Relaxed structures from a DFT study of the aqueous equilibrium [CrO2(O2)(H2O)] + H2O2 ⇌ [CrO(O2)2(H2O)] + H2O; ligand, in any protonation state: peroxide

They can include metastable forms and fragments. Learned potentials proposed many of the starting structures.

A dissolved species (1 Cr, 2 H and 6 O atoms, singlet), relaxed in B3LYP-D4 in a continuum of water:
9
pbc="F F F"
Cr -0.521 0.049 0.165
O 0.284 0.764 1.607
O -1.074 1.074 1.58
O -1.863 0.815 -0.822
O -0.763 0.419 -1.581
O 1.391 -0.254 -0.429
O -0.912 -1.411 0.451
H 1.972 -0.642 0.252
H 1.486 -0.814 -1.222

A dissolved species (1 Cr, 2 H and 6 O atoms, singlet), relaxed in B3LYP-D4 in a continuum of water:
9
pbc="F F F"
Cr -0.09 0.827 0.176
O -1.474 0.033 -0.607
O -1.188 -0.2 -1.977
O 0.929 -1.343 1.221
O 1.264 -0.311 0.313
O 0.435 2.025 -0.683
O -0.596 1.291 1.582
H 1.57 -1.202 1.949
H -0.85 -1.12 -1.975

A dissolved species (1 Cr, 2 H and 6 O atoms, singlet), relaxed in B3LYP-D4 in a continuum of water:
9
pbc="F F F"
Cr -0.081 0.268 0.506
O 0.659 -0.602 1.944
O 1.281 -0.877 0.725
O -1.803 0.193 -0.006
O -1.689 0.199 1.383
O 0.235 -0.012 -1.486
O 0.429 1.719 0.519
H -0.203 -0.806 -1.847
H 1.174 -0.083 -1.738

A dissolved species with 12 outer waters (1 Cr, 26 H and 18 O atoms, singlet), relaxed in B3LYP-D4 in a continuum of water:
45
pbc="F F F"
Cr -1.331 -1.138 -0.452
O -1.552 -1.295 1.329
O -2.765 -1.436 0.653
O -2.498 -0.36 -1.641
O -1.2 0.151 -1.705
O 0.463 -0.463 0.06
O -0.905 -2.492 -1.049
H 0.84 -0.894 0.903
H 1.137 -0.62 -0.69
O 1.369 -1.605 2.191
H 2.29 -1.376 2.391
H 1.376 -2.567 1.913
O -2.394 0.796 3.651
H -2.345 1.473 4.342
H -1.656 0.17 3.853
O 2.102 -0.989 -1.854
H 1.674 -0.813 -2.743
H 2.94 -0.501 -1.849
O 2.152 -3.711 -1.311
H 3.045 -4.05 -1.471
H 2.198 -2.75 -1.524
O -0.417 -1.03 4.238
H 0.244 -1.23 3.535
H 0.105 -0.812 5.024
O 0.196 2.289 0.338
H 0.381 1.324 0.288
H 0.762 2.626 1.048
O -2.475 1.987 1.155
H -2.409 1.541 2.032
H -1.545 2.125 0.873
O 0.744 3.37 -2.131
H 0.573 2.984 -1.237
H 1.708 3.444 -2.191
O 0.853 -0.6 -4.163
H 0.466 0.314 -4.212
H 1.431 -0.675 -4.936
O -0.254 1.882 -4.202
H -0.055 2.389 -5.003
H 0.112 2.423 -3.456
O 1.255 -4.081 1.24
H 1.825 -4.737 1.669
H 1.611 -3.987 0.318
O -3.695 4.422 1.424
H -3.232 3.55 1.348
H -3.127 4.951 2.003

A dissolved species with 12 outer waters (1 Cr, 26 H and 18 O atoms, singlet), relaxed in B3LYP-D4 in a continuum of water:
45
pbc="F F F"
Cr -1.973 0.058 -0.954
O -2.068 1.35 0.296
O -3.324 0.763 0.107
O -3.22 -0.218 -2.26
O -1.921 -0.062 -2.752
O -0.16 0.771 -1.173
O -1.615 -1.299 -0.317
H 0.308 0.836 -0.264
H 0.418 0.169 -1.77
O 1.26 -0.766 -2.649
H 2.158 -0.882 -2.23
H 0.807 -1.644 -2.621
O 4.635 0.669 -3.799
H 3.763 0.673 -4.266
H 4.802 1.596 -3.571
O 3.747 -0.868 -1.641
H 4.154 -0.291 -2.329
H 3.749 -0.335 -0.81
O 3.645 0.53 0.744
H 4.056 1.406 0.694
H 2.687 0.704 0.925
O -2.193 2.067 3.75
H -2.015 1.952 4.696
H -2.45 1.169 3.425
O -0.217 -1.119 2.565
H -1.183 -0.912 2.594
H -0.155 -1.947 2.064
O -0.23 -3.064 -2.466
H 0.242 -3.866 -2.191
H -0.786 -2.833 -1.703
O -0.062 3.071 2.359
H 0.531 3.495 2.998
H -0.817 2.72 2.898
O 2.137 0.426 -4.961
H 1.657 1.26 -5.077
H 1.713 -0.01 -4.182
O -2.857 -0.384 2.7
H -3.238 -0.185 1.823
H -3.498 -0.981 3.156
O 0.959 0.882 1.141
H 0.64 1.707 1.595
H 0.557 0.134 1.658
O -4.564 -2.045 4.062
H -5.49 -1.753 4.044
H -4.586 -2.943 3.694
